Relaxed structures from a DFT study of these cases:
- an O vacancy with 2 Al in place of 2 Hf beside it near the interface of amorphous HfO2 on amorphous In2O3
- an O vacancy near the interface of amorphous HfO2 on amorphous In2O3

They can include metastable forms and reference structures, such as a clean host or a free molecule. Learned potentials proposed many of the starting structures, and made any amorphous part.

A periodic cell (Hf40In52O157, charge +2), relaxed in HSE06:
249
Lattice="11 0 0 0 11 0 0 0 26.2338" pbc="T T T"
Hf 7.577 8.131 0.028
O 0.049 9.588 0.118
O 1.569 1.073 0.213
O 9.482 7.139 0.183
Hf 5.441 5.508 0.278
O 5.79 9.497 0.311
In 9.524 0.002 0.463
O 3.751 6.474 0.548
O 10.895 4.554 0.552
O 7.596 0.854 0.678
In 1.71 5.707 0.843
O 2.676 3.717 0.979
O 2.873 9.846 1.057
In 0.748 2.79 1.222
In 5.668 0.374 1.419
In 4.207 8.294 1.43
O 6.403 7.232 1.535
O 8.616 9.286 1.569
O 3.824 1.353 1.662
O 9.955 1.72 1.718
In 8.017 2.807 2.008
In 10.744 8.427 1.955
O 5.527 4.676 2.067
O 1.567 7.453 2.13
In 2.212 0.193 2.493
O 6.157 2.074 2.622
In 4.224 3.136 2.7
O 8.3 4.726 2.873
O 1.103 4.984 2.929
O 0.273 10.252 3.111
O 1.363 2.011 3.153
O 5.648 10.231 3.243
In 7.458 9.192 3.272
In 6.59 5.911 3.359
O 4.199 7.614 3.418
In 10.152 5.347 3.526
O 10.02 7.457 3.685
In 10.35 1.381 3.814
In 2.346 6.558 3.865
O 8.337 2.002 4.022
O 3.513 4.526 4.183
O 7.207 7.554 4.396
In 6.394 0.984 4.53
O 2.715 10.619 4.513
O 4.419 2.032 4.643
O 10.47 3.428 4.59
In 1.587 3.655 4.603
In 4.248 9.099 4.893
O 7.926 10.429 4.88
In 0.841 9.675 5.105
O 6.465 5.005 5.36
O 2.249 8.12 5.368
In 8.401 3.552 5.493
O 9.298 5.486 5.608
O 1.346 5.613 5.62
In 8.974 7.52 5.587
O 10.712 0.517 5.668
In 4.827 3.763 5.781
In 3.258 0.934 6.124
O 6.797 2.361 6.188
O 5.118 10.709 6.17
O 1.846 2.569 6.368
O 10.356 8.913 6.433
O 4.658 7.934 6.649
In 9.004 10.57 6.618
In 10.81 5.014 7.008
In 2.666 6.76 7.04
In 6.064 6.341 7.091
O 7.613 7.838 7.135
O 4.226 5.233 7.227
O 4.262 2.396 7.437
O 9.712 3.164 7.396
In 0.366 1.605 7.497
O 1.912 10.929 7.567
In 6.043 1.384 7.832
In 5.742 9.349 7.874
O 7.433 10.761 8.055
O 1.602 5.045 8.183
O 10.085 6.464 8.321
O 10.149 0.114 8.359
In 3.006 3.634 8.533
O 7.303 5.154 8.598
O 1.68 7.716 8.586
In 0.37 9.291 8.574
O 4.736 10.982 8.975
In 8.269 7.187 9.07
O 6.003 7.686 9.111
O 1.544 2.178 9.348
In 8.733 3.523 9.316
In 2.684 0.346 9.556
O 6.66 2.385 9.569
In 0.686 6.09 9.722
O 9.574 8.871 9.69
O 10.457 4.383 10.014
In 8.652 10.813 9.964
O 4.076 4.17 10.189
In 6.061 4.487 10.159
O 1.385 9.993 10.421
O 9.348 1.818 10.612
In 5.628 0.818 10.806
O 6.696 10.008 10.851
In 0.386 2.913 11.08
O 7.931 7.305 11.184
In 5.694 7.991 11.161
O 3.65 1.063 11.303
O 7.838 4.271 11.303
O 3.591 7.425 11.267
O 0.469 7.176 11.464
O 1.669 4.741 11.582
O 5.734 5.882 11.737
In 9.688 8.277 11.805
In 2.017 8.605 11.822
In 3.655 5.407 11.934
O 9.043 10.297 12.043
In 8.289 2.594 12.398
O 6.731 1.211 12.474
O 0.998 1.639 12.747
In 7.665 5.871 12.737
O 10.24 3.679 12.889
In 3.107 2.13 12.969
In 0.223 5.521 12.969
O 4.344 3.712 13.163
O 5.795 8.692 13.188
In 7.171 10.267 13.157
In 10.501 0.059 13.255
O 0.184 9.105 13.316
O 9.501 6.797 13.4
O 3.077 9.074 13.555
O 9.244 1.581 14.002
O 7.149 3.503 14.156
O 3.962 6.109 14.207
O 1.485 4.044 14.354
O 3.608 1.002 14.618
Hf 0.098 2.694 14.622
O 6.703 6.024 14.585
O 0.782 6.543 14.729
Hf 4.493 8.112 14.704
O 8.683 9.271 14.659
Hf 5.352 4.349 14.802
In 2.206 10.431 14.808
O 6.831 0.355 15.122
O 0.471 0.578 15.117
Hf 10.431 8.078 15.09
Hf 2.389 5.565 15.539
Hf 7.859 2.217 15.567
O 9.634 3.623 15.677
O 1.161 8.909 15.782
O 6.132 8.441 15.854
O 3.546 3.907 16.006
O 3.804 9.769 16.115
Hf 4.884 0.626 16.209
O 5.832 2.618 16.24
O 9.173 6.531 16.286
Hf 7.095 6.841 16.441
O 3.304 7.224 16.391
Hf 8.02 10.062 16.415
O 9.046 0.838 16.558
O 0.86 2.392 16.735
O 5.646 5.366 16.708
O 10.016 9.443 16.892
Hf 10.948 0.654 17.285
Hf 9.298 4.747 17.27
O 1.668 5.118 17.391
Hf 2.279 8.601 17.416
O 7.949 3.245 17.456
O 6.24 10.748 17.489
O 3.631 1.114 17.669
Hf 2.544 3.181 17.673
O 7.802 8.394 17.749
Hf 6.165 3.992 18.002
O 1.455 10.475 18.006
O 0.641 7.527 18.144
O 7.555 5.623 18.276
O 4.389 3.31 18.633
O 10.52 4.487 18.8
Hf 9.894 8.629 18.815
O 8.543 10.389 18.797
O 10.225 1.484 19.048
Hf 6.649 9.669 19.082
O 1.739 1.859 19.258
Hf 0.976 5.801 19.316
O 3.066 8.899 19.346
Hf 2.898 0.152 19.395
O 5.81 7.905 19.475
O 2.224 4.217 19.629
O 8.985 7.21 19.902
O 4.934 10.495 19.978
O 6.038 4.462 20.141
Hf 0.228 2.936 20.157
Hf 7.051 6.442 20.267
O 10.502 9.838 20.299
Hf 9.01 0.527 20.443
O 7.176 1.653 20.583
Hf 4.129 3.47 20.611
O 0.462 7.34 20.653
O 3.723 1.473 21.002
Hf 4.34 8.49 21.024
O 7.292 10.153 21.054
O 0.2 4.883 21.176
O 9.548 2.455 21.299
O 8.345 5.141 21.309
O 1.985 10.624 21.301
Hf 5.723 0.591 21.625
O 5.45 6.898 21.673
Hf 7.408 3.419 21.761
Hf 0.879 8.973 21.768
Hf 9.825 6.517 21.858
O 1.03 2.515 22.011
O 3.237 4.585 21.964
O 7.798 7.609 22.033
O 2.746 7.898 22.102
O 5.42 2.679 22.181
O 9.326 0.113 22.409
O 4.79 9.869 22.458
O 10.035 8.502 22.663
Hf 2.329 1.089 22.772
Hf 1.247 4.467 23.028
Hf 8.148 9.514 22.964
O 6.393 4.696 23.106
O 0.55 6.426 23.23
Hf 10.124 1.831 23.336
O 8.111 2.68 23.442
O 6.709 0.21 23.508
Hf 6.63 6.638 23.457
Hf 4.396 4.341 23.667
O 0.737 0.623 23.835
O 2.957 2.756 23.866
O 9.07 6.316 23.878
O 1.198 8.982 23.882
O 10.68 3.71 24.032
Hf 2.65 7.248 24.141
O 4.697 6.334 24.21
O 6.577 8.599 24.234
O 3.302 0.205 24.329
O 2.539 5.196 24.393
Hf 5.112 10.121 24.59
Hf 10.51 7.858 24.728
O 8.869 9.238 24.905
O 9.241 1.17 25.019
O 3.565 8.815 25.033
Hf 7.299 1.861 25.125
O 5.367 1.042 25.548
O 5.017 3.778 25.52
In 9.335 4.915 25.479
O 7.034 6.286 25.497
Hf 1.855 10.209 25.499
O 1.228 7.186 25.634
In 3.45 2.163 25.893
O 7.892 3.537 26.181

A periodic cell (Hf40In52O157, charge +1, net moment 1 μB), relaxed in HSE06:
249
Lattice="11 0 0 0 11 0 0 0 26.2338" pbc="T T T"
O 10.87 9.476 0.02
O 9.512 7.156 0.307
Hf 7.711 8.101 0.255
O 5.778 9.448 0.288
O 10.984 4.516 0.398
Hf 5.528 5.522 0.356
O 3.826 6.463 0.528
In 9.82 0.21 0.649
O 1.035 0.837 0.562
O 7.731 0.815 0.732
In 1.753 5.671 0.671
O 2.705 3.661 0.988
O 2.739 9.716 1.097
In 5.725 0.341 1.402
In 0.753 2.872 1.403
In 4.216 8.309 1.4
O 3.783 1.283 1.606
O 6.471 7.13 1.621
O 8.637 9.316 1.704
O 9.889 1.945 1.915
In 10.714 8.33 1.928
In 7.943 2.867 2.043
O 5.563 4.621 2.12
O 1.505 7.267 2.096
In 2.105 0.163 2.458
O 6.122 2.026 2.617
In 4.202 3.079 2.701
O 1.012 4.776 2.877
O 8.3 4.753 2.921
O 0.21 10.168 3.071
O 1.349 1.965 3.281
O 5.639 10.23 3.258
In 6.587 5.911 3.433
O 4.186 7.608 3.38
In 7.47 9.238 3.376
In 10.155 5.329 3.61
In 2.35 6.484 3.813
O 10.074 7.434 3.763
In 10.276 1.477 3.948
O 8.245 2.075 4.121
O 3.49 4.528 4.164
O 7.212 7.572 4.453
O 2.657 10.596 4.515
In 6.341 0.998 4.575
In 1.586 3.626 4.642
O 4.369 2.039 4.651
O 10.451 3.45 4.778
In 4.2 9.091 4.867
In 0.779 9.61 5.04
O 7.891 10.494 4.952
O 2.223 8.075 5.31
O 6.423 5.021 5.407
In 8.306 3.584 5.591
O 1.298 5.6 5.567
In 8.975 7.514 5.642
O 10.695 0.485 5.695
O 9.228 5.485 5.66
In 4.792 3.755 5.811
In 3.203 0.906 6.134
O 6.686 2.401 6.247
O 5.068 10.713 6.171
O 1.819 2.556 6.41
O 10.349 8.915 6.458
O 4.625 7.947 6.635
In 8.986 10.559 6.674
In 10.778 4.957 6.988
In 2.622 6.756 7
In 6.019 6.365 7.139
O 4.18 5.24 7.219
O 7.591 7.868 7.163
O 9.649 3.14 7.448
In 0.337 1.599 7.53
O 4.204 2.38 7.462
O 1.885 10.93 7.621
In 5.991 1.393 7.894
In 5.708 9.364 7.874
O 1.563 5.033 8.142
O 7.396 10.779 8.075
O 10.061 6.438 8.291
O 10.123 0.125 8.392
In 2.97 3.639 8.551
O 7.277 5.158 8.609
O 1.661 7.709 8.557
In 0.392 9.319 8.581
O 4.71 10.979 9.014
In 8.27 7.189 9.066
O 5.958 7.689 9.099
O 1.513 2.189 9.367
In 8.716 3.53 9.36
In 2.673 0.376 9.602
O 6.617 2.387 9.621
In 0.668 6.093 9.689
O 9.579 8.874 9.676
O 10.448 4.395 10.035
In 8.628 10.816 9.991
O 4.054 4.222 10.172
In 6.043 4.484 10.179
O 1.387 9.992 10.427
O 9.326 1.828 10.628
O 6.69 10.016 10.842
In 5.601 0.816 10.872
In 0.371 2.909 11.097
O 7.938 7.319 11.162
In 5.684 8.013 11.151
O 3.629 1.138 11.333
O 7.825 4.265 11.324
O 3.585 7.445 11.264
O 0.473 7.167 11.437
O 1.681 4.741 11.564
O 5.741 5.912 11.716
In 9.702 8.286 11.786
In 2.006 8.61 11.839
In 3.661 5.431 11.944
O 9.055 10.299 12.048
In 8.288 2.589 12.431
O 6.752 1.183 12.508
O 0.985 1.62 12.743
In 7.669 5.894 12.716
O 10.246 3.693 12.885
In 0.234 5.527 12.942
In 3.073 2.223 13.023
O 4.431 3.724 13.123
O 5.822 8.693 13.175
In 7.207 10.252 13.202
In 10.497 0.015 13.326
O 0.196 9.073 13.278
O 9.507 6.805 13.379
O 3.103 9.107 13.534
O 9.283 1.575 14.013
O 7.192 3.453 14.184
O 3.97 6.114 14.167
O 1.592 3.982 14.262
O 3.66 1.032 14.608
Hf 0.137 2.69 14.593
O 6.727 5.995 14.562
Hf 4.506 8.122 14.692
O 8.717 9.303 14.654
Hf 5.411 4.318 14.797
O 0.774 6.46 14.751
In 2.248 10.462 14.804
O 0.527 0.594 15.14
Hf 10.419 8.042 15.09
O 6.899 0.354 15.161
Hf 2.441 5.535 15.51
Hf 7.944 2.191 15.608
O 9.678 3.632 15.653
O 1.167 8.887 15.7
O 6.155 8.412 15.825
O 3.599 3.884 15.949
O 3.838 9.777 16.077
Hf 4.927 0.627 16.204
O 5.903 2.601 16.274
O 9.194 6.516 16.25
O 3.328 7.23 16.324
Hf 7.125 6.828 16.432
Hf 8.075 10.062 16.473
O 9.163 0.808 16.591
O 0.906 2.512 16.632
O 5.704 5.343 16.701
O 10.001 9.283 16.869
Hf 9.373 4.743 17.265
Hf 2.233 8.561 17.343
Hf 0.11 0.824 17.386
O 1.83 5.146 17.425
O 8.046 3.221 17.47
O 6.244 10.7 17.484
O 3.666 1.168 17.642
Hf 2.608 3.169 17.656
O 7.794 8.354 17.77
O 1.497 10.446 17.916
Hf 6.251 3.969 17.994
O 0.653 7.491 18.141
O 7.638 5.6 18.246
O 4.424 3.423 18.592
O 10.623 4.484 18.765
Hf 9.873 8.605 18.795
O 8.484 10.351 18.81
O 1.561 1.743 18.989
O 10.123 1.539 19.05
Hf 6.562 9.63 19.111
O 3.142 8.939 19.195
Hf 1.105 5.808 19.343
Hf 2.924 0.138 19.384
O 5.8 7.795 19.377
O 2.202 4.031 19.642
O 9.062 7.158 19.908
O 4.946 10.643 19.931
O 6.158 4.419 20.097
Hf 0.262 2.917 20.158
Hf 7.148 6.361 20.228
O 10.488 9.844 20.256
Hf 8.966 0.55 20.427
O 7.226 1.741 20.617
Hf 4.152 3.579 20.568
Hf 4.021 7.68 20.554
O 0.53 7.362 20.666
O 3.68 1.638 20.804
O 7.2 10.182 21.046
O 0.269 4.865 21.168
O 1.929 10.701 21.208
O 9.623 2.421 21.343
O 8.438 5.088 21.29
O 5.444 6.624 21.49
Hf 5.662 0.692 21.561
Hf 0.832 9.055 21.739
Hf 7.452 3.444 21.841
O 3.246 4.703 21.949
Hf 9.9 6.484 21.865
O 1.137 2.441 21.968
O 7.788 7.526 22.011
O 2.788 8.019 22.053
O 5.401 2.779 22.16
O 9.331 0.065 22.374
O 10.005 8.465 22.648
O 4.262 10.883 22.743
Hf 2.507 1.032 22.813
Hf 8.043 9.508 22.893
Hf 1.345 4.408 23.005
O 6.444 4.761 23.167
O 0.677 6.406 23.179
Hf 10.241 1.724 23.291
Hf 6.456 6.778 23.402
O 6.786 0.268 23.503
O 8.229 2.726 23.512
Hf 4.435 4.378 23.642
O 6.142 8.806 23.627
O 0.841 0.547 23.805
O 3.016 2.795 23.797
O 1.133 8.977 23.842
O 9.256 6.213 23.927
O 10.788 3.593 23.98
O 4.551 6.418 23.988
Hf 2.592 7.264 24.052
O 2.523 5.18 24.468
Hf 5.017 10.264 24.562
Hf 10.455 7.829 24.72
O 8.556 8.946 24.802
O 3.152 0.437 24.871
O 3.483 8.905 24.926
O 9.378 1.058 25.016
Hf 7.452 1.717 25.113
In 9.43 4.648 25.3
O 6.877 6.531 25.416
O 4.992 3.882 25.529
Hf 1.753 10.125 25.538
O 5.499 1.098 25.582
O 1.233 7.255 25.615
In 3.571 2.239 25.887
O 7.896 3.509 26.171

A periodic cell (Hf40In52O157), relaxed in HSE06:
249
Lattice="11 0 0 0 11 0 0 0 26.2338" pbc="T T T"
O 10.86 9.492 0.023
Hf 7.702 8.109 0.233
O 9.504 7.152 0.279
O 5.765 9.442 0.3
O 10.989 4.54 0.411
Hf 5.583 5.5 0.369
O 3.877 6.441 0.524
In 9.819 0.228 0.631
O 1.038 0.851 0.567
In 1.79 5.672 0.566
O 7.727 0.84 0.735
O 2.709 3.665 1.001
O 2.717 9.709 1.088
In 5.725 0.336 1.405
In 0.755 2.898 1.428
In 4.188 8.303 1.363
O 3.78 1.276 1.616
O 6.546 7.085 1.622
O 8.641 9.321 1.686
O 9.898 1.95 1.912
In 10.727 8.316 1.903
In 7.943 2.848 2.046
O 5.577 4.606 2.143
O 1.51 7.222 2.06
In 2.1 0.159 2.451
O 6.118 2.016 2.625
In 4.201 3.073 2.708
O 1.014 4.747 2.907
O 8.304 4.706 2.995
O 0.223 10.145 3.081
O 1.354 1.951 3.295
O 4.195 7.599 3.343
O 5.664 10.218 3.26
In 6.599 5.902 3.444
In 7.497 9.218 3.365
In 10.171 5.32 3.629
O 10.059 7.423 3.738
In 2.36 6.453 3.783
In 10.286 1.443 3.941
O 8.255 2.019 4.107
O 3.49 4.525 4.175
O 7.207 7.569 4.465
O 2.684 10.572 4.503
In 6.354 0.97 4.567
O 4.369 2.036 4.649
In 1.58 3.613 4.665
O 10.441 3.418 4.776
In 4.229 9.069 4.844
In 0.812 9.594 5.05
O 7.919 10.452 4.959
O 2.248 8.041 5.288
O 6.434 5.018 5.415
In 8.33 3.57 5.552
O 1.28 5.586 5.578
In 8.981 7.508 5.633
O 10.717 0.463 5.696
O 9.25 5.481 5.684
In 4.806 3.747 5.809
In 3.223 0.89 6.119
O 5.11 10.716 6.144
O 6.702 2.402 6.214
O 1.834 2.538 6.42
O 10.377 8.883 6.458
O 4.66 7.941 6.613
In 9.017 10.535 6.677
In 10.777 4.948 7.037
In 2.626 6.723 6.987
In 6.037 6.351 7.143
O 4.195 5.231 7.222
O 7.62 7.859 7.177
O 9.659 3.111 7.438
In 0.357 1.573 7.537
O 4.227 2.367 7.451
O 1.913 10.899 7.58
In 6.017 1.367 7.841
In 5.756 9.339 7.851
O 1.587 5.006 8.149
O 7.431 10.767 8.071
O 10.16 0.085 8.396
O 10.093 6.429 8.35
In 2.983 3.601 8.555
O 7.292 5.148 8.606
O 1.684 7.668 8.555
In 0.392 9.255 8.592
O 4.74 10.946 8.952
In 8.287 7.166 9.087
O 5.968 7.663 9.093
O 1.543 2.142 9.364
In 8.727 3.489 9.353
In 2.699 0.318 9.556
O 6.635 2.381 9.568
In 0.721 6.04 9.739
O 9.584 8.86 9.704
O 10.491 4.315 9.985
In 8.67 10.795 10.015
O 4.064 4.177 10.186
In 6.051 4.471 10.167
O 1.421 9.945 10.392
O 9.319 1.796 10.621
In 5.648 0.801 10.785
O 6.696 9.992 10.821
In 0.405 2.877 11.118
In 5.679 7.984 11.142
O 7.941 7.295 11.178
O 3.684 1.052 11.27
O 7.833 4.246 11.305
O 3.579 7.43 11.263
O 1.676 4.787 11.536
O 0.461 7.166 11.451
O 5.745 5.889 11.712
In 9.697 8.27 11.825
In 1.996 8.601 11.854
In 3.665 5.421 11.955
O 9.011 10.272 12.096
In 8.3 2.573 12.422
O 6.721 1.203 12.469
In 7.678 5.86 12.726
O 1.128 1.751 12.776
In 3.182 2.137 12.948
O 10.234 3.689 12.863
In 0.246 5.521 12.984
O 4.423 3.716 13.123
O 5.807 8.676 13.155
In 7.115 10.269 13.166
O 0.192 9.026 13.325
O 9.505 6.776 13.41
O 3.103 9.087 13.538
In 10.192 10.786 13.722
O 9.281 1.6 14.021
O 7.191 3.439 14.176
O 3.995 6.109 14.175
O 1.504 4.114 14.305
Hf 0.175 2.68 14.55
O 3.697 0.989 14.58
O 6.742 5.976 14.571
Hf 4.511 8.124 14.712
O 8.78 9.364 14.663
Hf 5.411 4.314 14.802
O 0.809 6.515 14.774
In 2.243 10.452 14.791
O 6.905 0.341 15.145
O 0.528 0.581 15.145
Hf 10.461 7.986 15.168
Hf 2.457 5.547 15.534
Hf 7.955 2.2 15.622
O 9.687 3.602 15.666
O 6.211 8.418 15.782
O 1.176 8.914 15.752
O 3.595 3.876 15.93
O 3.856 9.779 16.07
Hf 4.926 0.628 16.205
O 5.907 2.599 16.271
O 9.204 6.501 16.268
O 3.348 7.256 16.32
Hf 7.136 6.815 16.449
Hf 8.051 10.049 16.515
O 9.169 0.783 16.579
O 0.941 2.495 16.59
O 5.702 5.338 16.701
O 9.977 9.247 16.903
Hf 9.39 4.714 17.286
Hf 0.127 0.845 17.408
O 1.841 5.144 17.427
Hf 2.267 8.567 17.391
O 8.042 3.205 17.488
O 6.237 10.692 17.479
O 3.64 1.175 17.615
Hf 2.597 3.18 17.655
O 7.763 8.346 17.78
O 1.483 10.448 17.944
Hf 6.246 3.964 18
O 0.666 7.5 18.13
O 7.638 5.591 18.248
O 4.42 3.409 18.583
O 10.649 4.455 18.753
Hf 9.899 8.602 18.84
O 8.454 10.353 18.821
O 10.1 1.562 19.044
O 1.526 1.754 18.963
Hf 6.527 9.644 19.138
O 3.196 9.045 19.208
Hf 2.926 0.186 19.39
Hf 1.233 5.885 19.377
O 5.765 7.807 19.368
O 2.182 3.995 19.654
O 8.993 7.202 19.92
O 4.971 10.792 19.878
Hf 0.244 2.965 20.14
O 6.153 4.424 20.088
Hf 7.099 6.381 20.212
O 10.472 9.905 20.262
Hf 8.948 0.579 20.424
Hf 3.93 7.611 20.473
O 7.217 1.783 20.631
Hf 4.113 3.671 20.552
O 0.43 7.436 20.615
O 3.643 1.708 20.818
O 7.165 10.218 21.06
O 0.27 4.916 21.172
O 1.911 10.746 21.213
O 9.607 2.458 21.34
O 8.411 5.121 21.29
Hf 5.629 0.763 21.541
O 5.396 6.593 21.46
Hf 0.814 9.097 21.73
Hf 7.429 3.484 21.849
Hf 9.87 6.517 21.838
O 1.101 2.48 21.992
O 3.186 4.702 22.002
O 7.739 7.559 22.013
O 2.726 8.034 22.004
O 5.372 2.834 22.161
O 9.306 0.101 22.377
O 9.974 8.496 22.636
O 4.254 10.93 22.739
Hf 2.485 1.074 22.81
Hf 8.018 9.536 22.893
Hf 1.308 4.442 23.011
O 6.422 4.787 23.195
O 0.666 6.459 23.161
Hf 10.228 1.763 23.281
Hf 6.382 6.812 23.36
O 6.776 0.301 23.532
O 8.208 2.755 23.516
O 6.127 8.838 23.644
Hf 4.41 4.388 23.651
O 0.824 0.584 23.813
O 3 2.811 23.836
O 1.11 9.023 23.82
O 9.267 6.236 23.919
O 4.486 6.441 23.938
O 10.755 3.627 23.998
Hf 2.564 7.301 23.997
O 2.469 5.212 24.513
Hf 5.002 10.299 24.549
Hf 10.44 7.853 24.693
O 8.558 8.984 24.802
O 3.14 0.446 24.873
O 3.468 8.923 24.903
O 9.365 1.098 25.018
Hf 7.439 1.74 25.107
In 9.419 4.695 25.322
O 6.841 6.569 25.381
O 4.982 3.892 25.536
Hf 1.739 10.134 25.525
O 5.487 1.111 25.602
O 1.233 7.319 25.596
In 3.558 2.24 25.899
O 7.868 3.56 26.191

A periodic cell (Al2Hf38In52O157, charge -2), relaxed in r2SCAN:
249
Lattice="11 0 0 0 11 0 0 0 26.2338" pbc="T T T"
Hf 7.77 8.111 0.117
O 5.937 9.446 0.144
O 9.575 7.108 0.152
Hf 5.649 5.471 0.306
O 0.05 4.632 0.425
In 1.905 5.72 0.459
In 9.893 0.239 0.641
O 1.069 0.842 0.572
O 3.989 6.459 0.554
O 7.751 0.886 0.74
O 2.753 3.666 0.99
O 2.847 9.625 1.062
In 5.753 0.313 1.358
In 0.774 2.94 1.423
O 6.562 7.14 1.549
In 4.447 8.311 1.483
O 3.802 1.244 1.587
O 8.69 9.315 1.571
In 10.751 8.279 1.808
O 9.885 2.029 1.912
O 1.532 7.184 1.995
In 7.896 2.915 2.061
O 5.662 4.526 2.064
In 2.115 0.121 2.402
O 6.128 1.92 2.676
In 4.226 3.038 2.683
O 0.996 4.712 2.926
O 8.243 4.807 2.953
O 5.48 9.881 2.955
O 0.212 10.127 2.955
In 7.477 9.22 3.233
O 1.345 1.93 3.287
In 6.416 5.964 3.441
O 4.334 7.335 3.415
In 10.132 5.343 3.577
In 2.378 6.392 3.714
O 10.071 7.468 3.688
In 10.256 1.53 3.955
O 3.535 4.481 4.132
O 8.235 2.154 4.167
O 7.141 7.627 4.418
O 2.656 10.559 4.467
In 1.626 3.572 4.638
In 6.362 1.032 4.661
O 4.366 1.999 4.665
In 4.217 9.009 4.789
O 7.861 10.499 4.831
O 10.463 3.482 4.897
In 0.745 9.56 4.944
O 2.23 8.038 5.164
O 6.403 5.033 5.42
O 1.363 5.583 5.539
In 8.25 3.67 5.635
O 9.225 5.563 5.646
In 8.907 7.579 5.554
O 10.673 0.471 5.673
In 4.783 3.719 5.838
In 3.197 0.844 6.13
O 5.081 10.644 6.077
O 6.68 2.424 6.332
O 1.838 2.554 6.437
O 10.33 8.898 6.44
O 4.565 7.91 6.634
In 8.937 10.554 6.633
In 10.819 4.917 6.849
In 2.631 6.756 6.912
O 7.554 7.922 7.133
O 4.131 5.197 7.224
In 5.977 6.351 7.174
In 0.292 1.636 7.526
O 4.187 2.326 7.494
O 9.687 3.208 7.56
O 1.857 10.936 7.637
In 5.656 9.388 7.84
In 6.003 1.448 8.034
O 7.375 10.793 8.093
O 1.494 5.025 8.152
O 10.075 0.151 8.384
O 1.555 7.726 8.408
In 2.945 3.643 8.543
O 9.823 6.053 8.462
In 0.405 9.428 8.523
O 7.201 5.178 8.627
In 8.181 7.293 9.063
O 5.935 7.723 9.102
O 4.672 10.953 9.054
O 1.458 2.203 9.378
In 8.991 4.036 9.419
In 2.659 0.408 9.632
In 0.617 6.232 9.581
O 9.619 8.839 9.645
O 6.445 2.339 9.834
In 8.612 10.903 9.991
O 4.015 4.351 10.135
In 6.04 4.415 10.218
O 1.367 9.984 10.429
O 9.371 1.95 10.623
O 10.659 4.609 10.559
O 6.632 10.035 10.929
In 5.482 0.822 11.014
In 0.373 2.744 11.176
O 7.922 7.38 11.183
In 5.663 8.034 11.168
O 7.894 4.34 11.321
O 3.569 7.441 11.257
O 3.502 1.194 11.427
O 0.587 7.107 11.454
O 5.757 5.918 11.731
In 9.753 8.274 11.751
In 2.022 8.643 11.876
O 1.914 4.262 11.989
In 3.691 5.436 11.972
O 9.057 10.296 12.012
In 8.294 2.618 12.436
O 6.766 1.207 12.568
In 7.659 5.944 12.746
In 0.194 5.414 12.801
O 0.892 1.506 12.875
O 10.213 3.616 13.05
In 2.918 2.45 13.073
O 4.54 3.722 13.16
O 5.828 8.651 13.227
In 7.197 10.248 13.197
O 0.206 9.047 13.277
O 9.524 6.806 13.363
In 10.405 10.968 13.414
O 3.133 9.128 13.567
O 9.189 1.543 14.09
O 7.217 3.532 14.217
O 3.97 6.136 14.174
O 1.562 3.839 14.511
O 3.585 1.113 14.628
O 6.72 6.061 14.604
O 0.802 6.452 14.594
Hf 0.062 2.62 14.738
Hf 4.511 8.132 14.738
O 8.764 9.329 14.666
Hf 5.405 4.359 14.828
In 2.227 10.501 14.805
Hf 10.483 8.001 15.07
O 6.84 0.353 15.172
O 0.43 0.508 15.237
Hf 2.399 5.547 15.49
Hf 7.876 2.228 15.644
O 1.192 8.866 15.715
O 9.638 3.617 15.782
O 6.17 8.467 15.865
O 3.607 3.953 16.001
O 3.825 9.789 16.102
Hf 4.871 0.667 16.198
O 5.858 2.642 16.277
O 9.221 6.54 16.303
O 3.327 7.206 16.377
Hf 7.127 6.854 16.462
Hf 8.022 10.074 16.472
O 9.043 0.846 16.644
O 5.67 5.41 16.741
O 0.821 2.346 16.806
O 10.053 9.468 16.908
O 1.603 5.122 17.302
Hf 10.951 0.589 17.38
Hf 9.336 4.766 17.373
Hf 2.284 8.565 17.414
O 6.22 10.756 17.509
O 3.645 1.191 17.646
O 7.972 3.246 17.563
Hf 2.493 3.238 17.66
O 7.813 8.389 17.759
Hf 6.166 4.011 18.027
O 0.652 7.442 18.023
O 1.56 10.471 18.005
O 7.582 5.643 18.276
O 4.322 3.442 18.593
Hf 9.911 8.53 18.756
O 8.502 10.383 18.83
O 10.583 4.654 18.894
Al 1.009 5.846 18.99
O 10.27 1.518 19.099
Hf 6.56 9.679 19.122
O 1.793 1.977 19.254
O 3.123 8.672 19.302
Hf 2.934 0.244 19.428
O 5.713 7.887 19.379
O 2.12 4.433 19.612
O 8.966 7.208 19.887
O 4.91 10.642 19.944
O 6.004 4.489 20.106
O 10.637 9.724 20.133
Hf 0.278 3.047 20.223
Hf 7.052 6.419 20.239
Hf 8.967 0.616 20.412
O 0.552 7.059 20.451
O 7.222 1.775 20.572
Hf 4.035 3.632 20.558
Al 4.201 7.91 20.562
O 3.746 1.663 20.878
O 7.187 10.216 21.044
O 8.379 5.08 21.159
O 1.952 10.672 21.195
O 9.595 2.443 21.345
O 0.059 4.676 21.51
O 5.336 6.802 21.452
Hf 1.003 8.85 21.521
Hf 5.655 0.734 21.582
Hf 9.937 6.386 21.721
Hf 7.468 3.458 21.833
O 2.941 7.967 21.852
O 1.153 2.415 22.009
O 3.202 4.674 22.036
O 7.774 7.513 21.987
O 5.419 2.81 22.198
O 9.377 0.05 22.306
O 10.1 8.405 22.474
O 4.276 10.863 22.725
Hf 2.469 0.953 22.843
Hf 8.116 9.477 22.801
Hf 1.326 4.359 23.096
O 6.457 4.821 23.082
O 0.812 6.475 23.122
Hf 10.252 1.726 23.307
Hf 6.374 6.833 23.328
O 6.806 0.33 23.476
O 8.241 2.786 23.522
Hf 4.482 4.308 23.629
O 6.214 8.849 23.59
O 1.256 9.021 23.621
O 3.027 2.745 23.83
O 9.404 6.175 23.821
O 0.815 0.564 23.862
Hf 2.682 7.265 23.855
O 4.548 6.353 23.982
O 10.841 3.506 24.151
Hf 10.555 7.825 24.536
Hf 5.067 10.273 24.534
O 2.506 5.194 24.57
O 8.67 8.937 24.677
O 3.591 8.854 24.799
O 3.156 0.351 24.872
O 9.341 1.03 24.992
Hf 7.451 1.756 25.105
O 6.942 6.524 25.314
In 9.455 4.75 25.358
O 5.036 3.845 25.505
O 1.381 7.474 25.513
Hf 1.834 9.934 25.508
O 5.499 1.113 25.568
In 3.525 2.186 25.884
O 7.87 3.595 26.172
O 10.907 9.477 26.157
